Relaxed crystal structures

RbAlAsH (P3m1), relaxed in r2SCAN:
{"group": "P3m1", "cell": {"a": 4.106, "c": 6.295}, "sites": [["Rb", "1a", 0, 0, 0], ["Al", "1b", "1/3", "2/3", 0.4643], ["As", "1c", "2/3", "1/3", 0.5842], ["H", "1b", "1/3", "2/3", 0.2026]]}

RbCdAs (P4/nmm), relaxed in r2SCAN:
{"group": "P4/nmm", "origin": 2, "cell": {"a": 4.636, "c": 8.261}, "sites": [["Cd", "2a", 0.75, 0.25, 0], ["As", "2c", 0.25, 0.25, 0.1935], ["Rb", "2c", 0.25, 0.25, 0.6504]]}

RbK2As (Fm-3m), relaxed in r2SCAN:
{"group": "Fm-3m", "cell": {"a": 8.15}, "sites": [["As", "4a", 0, 0, 0], ["Rb", "4b", 0.5, 0.5, 0.5], ["K", "8c", 0.25, 0.25, 0.25]]}
